Relaxed point defects in NbGa3 (I4/mmm)

Each is one defect in a periodic cell, named by the atoms that it adds and removes. Nearby atoms may have rearranged, and its site needn't be the most stable one. Unless it was free, the lattice is the bulk crystal's, which may come from another functional.

Y in place of one Nb atom (Ga48Nb15Y), relaxed in r2SCAN:
64
Lattice="7.582 7.582 0 0 -7.582 8.7212 15.164 -15.164 17.4425" pbc="T T T"
Y 0 0 0
Ga 1.935 1.935 0
Nb 3.791 3.791 0
Ga 5.647 5.647 0
Ga 3.797 1.902 2.181
Ga 5.68 3.785 2.181
Nb 5.682 1.9 4.345
Ga 0 -3.791 4.361
Ga 3.791 -3.791 4.361
Ga 3.791 0 4.361
Ga 7.582 0 4.372
Ga 3.797 -5.68 6.54
Ga 1.902 -3.785 6.54
Ga 5.68 -3.797 6.54
Ga 3.785 -1.902 6.54
Ga 7.582 -1.92 6.505
Ga 5.662 0 6.505
Ga 9.502 0 6.505
Ga 7.582 1.92 6.505
Nb 3.801 -7.582 8.721
Nb 7.582 -7.582 8.721
Ga 5.691 -5.691 8.721
Ga 9.473 -5.691 8.721
Nb 7.582 -3.801 8.721
Nb 11.373 -3.791 8.721
Ga 9.517 -1.935 8.721
Ga 13.273 -1.891 8.721
Ga 7.582 -9.478 10.903
Ga 5.686 -7.582 10.903
Ga 9.478 -7.582 10.903
Ga 7.582 -5.686 10.903
Ga 11.367 -5.68 10.902
Ga 9.484 -3.797 10.902
Ga 13.262 -3.785 10.902
Ga 11.379 -1.902 10.902
Ga 7.582 -11.373 13.082
Ga 11.373 -11.373 13.082
Nb 5.682 -9.482 13.066
Nb 9.482 -9.482 13.066
Nb 13.264 -9.482 13.098
Ga 11.373 -7.582 13.082
Nb 9.482 -5.682 13.066
Nb 13.264 -5.682 13.098
Nb 17.064 -5.682 13.098
Ga 7.582 -13.268 15.26
Ga 11.367 -13.262 15.262
Ga 9.484 -11.379 15.262
Ga 13.262 -11.367 15.262
Ga 11.379 -9.484 15.262
Ga 15.164 -9.478 15.26
Ga 13.268 -7.582 15.26
Ga 17.06 -7.582 15.26
Nb 11.363 -15.164 17.442
Ga 13.229 -13.229 17.442
Nb 15.164 -11.363 17.442
Ga 17.055 -9.473 17.442
Ga 17.066 -11.367 19.623
Ga 18.949 -9.484 19.623
Ga 15.164 -17.084 19.658
Ga 13.244 -15.164 19.658
Ga 17.084 -15.164 19.658
Ga 15.164 -13.244 19.658
Nb 17.064 -17.064 21.819
Ga 15.164 -15.164 21.792
